Relaxed surfaces of Sc2GeN (P63/mmc)

Miller indices refer to the conventional cell with roughly a = 3.2 Å, c = 13.7 Å. A slab's termination, or an adsorbate's site, needn't be the most stable one. Unless it was free, the lattice is the bulk crystal's, which may come from another functional.

A (10-10) slab with O added as an adsorbate (12 Ge, 12 N, 1 O and 24 Sc atoms), relaxed in RPBE with the first 26 atoms held:
49
Lattice="6.5356 0 0 0 13.7524 0 0 0 24.3333" pbc="T T F"
Ge 1.634 3.438 6.513
Ge 4.902 3.438 6.513
Sc 0 1.194 7.227
Sc 3.268 1.194 7.227
Sc 0 5.682 7.227
Sc 3.268 5.682 7.227
N 1.634 0.047 8.097
N 4.902 0.047 8.097
N 1.634 6.829 8.097
N 4.902 6.829 8.097
Ge 0 3.438 8.948
Ge 3.268 3.438 8.948
Sc 0 8.085 9.02
Sc 3.268 8.085 9.02
Sc 0 12.543 9.02
Sc 3.268 12.543 9.02
Ge 1.634 10.314 9.81
Ge 4.902 10.314 9.81
Sc 1.634 1.258 10.013
Sc 4.902 1.258 10.013
Sc 1.634 5.618 10.013
Sc 4.902 5.618 10.013
N 0 0 10.917
N 3.268 0 10.917
N 0 6.876 10.917
N 3.268 6.876 10.917
Sc 1.634 12.5 11.808
Sc 1.634 8.108 11.925
Sc 4.902 8.178 11.864
Sc 4.902 12.449 11.85
Ge 1.634 3.425 11.96
Ge 4.902 3.435 11.986
Sc 3.274 1.203 12.808
Sc 6.529 1.203 12.808
Sc 0.01 5.669 12.83
Sc 3.258 5.669 12.83
Ge 0.133 10.289 12.949
Ge 3.135 10.289 12.949
N 4.902 6.87 13.538
N 1.634 6.782 13.73
N 1.634 13.735 13.723
N 4.902 13.724 13.734
Sc 0.014 12.571 14.593
Sc 3.254 12.571 14.593
Sc 3.456 7.868 14.965
Sc 6.348 7.868 14.965
Ge 4.902 10.349 15.035
Ge 1.634 10.269 15.339
O 4.902 7.391 16.162

A (10-10) slab with O added as an adsorbate (12 Ge, 12 N, 1 O and 24 Sc atoms), relaxed in RPBE with the first 26 atoms held:
49
Lattice="6.5356 0 0 0 13.7524 0 0 0 24.3333" pbc="T T F"
Ge 1.634 3.438 6.513
Ge 4.902 3.438 6.513
Sc 0 1.194 7.227
Sc 3.268 1.194 7.227
Sc 0 5.682 7.227
Sc 3.268 5.682 7.227
N 1.634 0.047 8.097
N 4.902 0.047 8.097
N 1.634 6.829 8.097
N 4.902 6.829 8.097
Ge 0 3.438 8.948
Ge 3.268 3.438 8.948
Sc 0 8.085 9.02
Sc 3.268 8.085 9.02
Sc 0 12.543 9.02
Sc 3.268 12.543 9.02
Ge 1.634 10.314 9.81
Ge 4.902 10.314 9.81
Sc 1.634 1.258 10.013
Sc 4.902 1.258 10.013
Sc 1.634 5.618 10.013
Sc 4.902 5.618 10.013
N 0 0 10.917
N 3.268 0 10.917
N 0 6.876 10.917
N 3.268 6.876 10.917
Sc 1.633 8.119 11.807
Sc 1.634 12.509 11.822
Sc 4.902 12.468 11.83
Sc 4.902 8.144 11.853
Ge 1.635 3.444 12.009
Ge 4.901 3.435 12.013
Sc 0 1.209 12.811
Sc 3.268 1.209 12.811
Sc 3.277 5.676 12.819
Sc 6.525 5.676 12.819
Ge 0.147 10.304 12.894
Ge 3.124 10.305 12.887
N 1.633 6.902 13.657
N 4.901 6.903 13.746
N 1.634 13.723 13.738
N 4.902 13.73 13.739
Sc 3.296 12.577 14.59
Sc 6.509 12.574 14.592
Sc 0.061 8.07 14.665
Sc 3.203 8.07 14.665
Ge 4.893 10.344 15.263
Ge 1.643 10.509 15.427
O 1.631 8.689 15.933

A (10-10) slab (12 Ge, 12 N and 24 Sc atoms), relaxed in RPBE with the first 26 atoms held:
48
Lattice="6.5356 0 0 0 13.7524 0 0 0 24.3333" pbc="T T F"
Ge 1.634 3.438 6.513
Ge 4.902 3.438 6.513
Sc 0 1.194 7.227
Sc 3.268 1.194 7.227
Sc 0 5.682 7.227
Sc 3.268 5.682 7.227
N 1.634 0.047 8.097
N 4.902 0.047 8.097
N 1.634 6.829 8.097
N 4.902 6.829 8.097
Ge 0 3.438 8.948
Ge 3.268 3.438 8.948
Sc 0 8.085 9.02
Sc 3.268 8.085 9.02
Sc 0 12.543 9.02
Sc 3.268 12.543 9.02
Ge 1.634 10.314 9.81
Ge 4.902 10.314 9.81
Sc 1.634 1.258 10.013
Sc 4.902 1.258 10.013
Sc 1.634 5.618 10.013
Sc 4.902 5.618 10.013
N 0 0 10.917
N 3.268 0 10.917
N 0 6.876 10.917
N 3.268 6.876 10.917
Sc 1.634 8.135 11.819
Sc 4.902 8.139 11.821
Sc 1.634 12.495 11.819
Sc 4.902 12.492 11.822
Ge 1.634 3.439 12.019
Ge 4.902 3.439 12.021
Sc 0 1.207 12.812
Sc 3.268 1.207 12.812
Sc 0 5.671 12.811
Sc 3.268 5.671 12.811
Ge 0.019 10.315 12.889
Ge 3.248 10.315 12.889
N 1.634 6.92 13.735
N 4.902 6.922 13.736
N 1.634 13.71 13.735
N 4.902 13.707 13.735
Sc 0 8.069 14.605
Sc 3.267 8.069 14.605
Sc 0 12.561 14.605
Sc 3.268 12.561 14.605
Ge 1.634 10.314 15.333
Ge 4.902 10.314 15.318
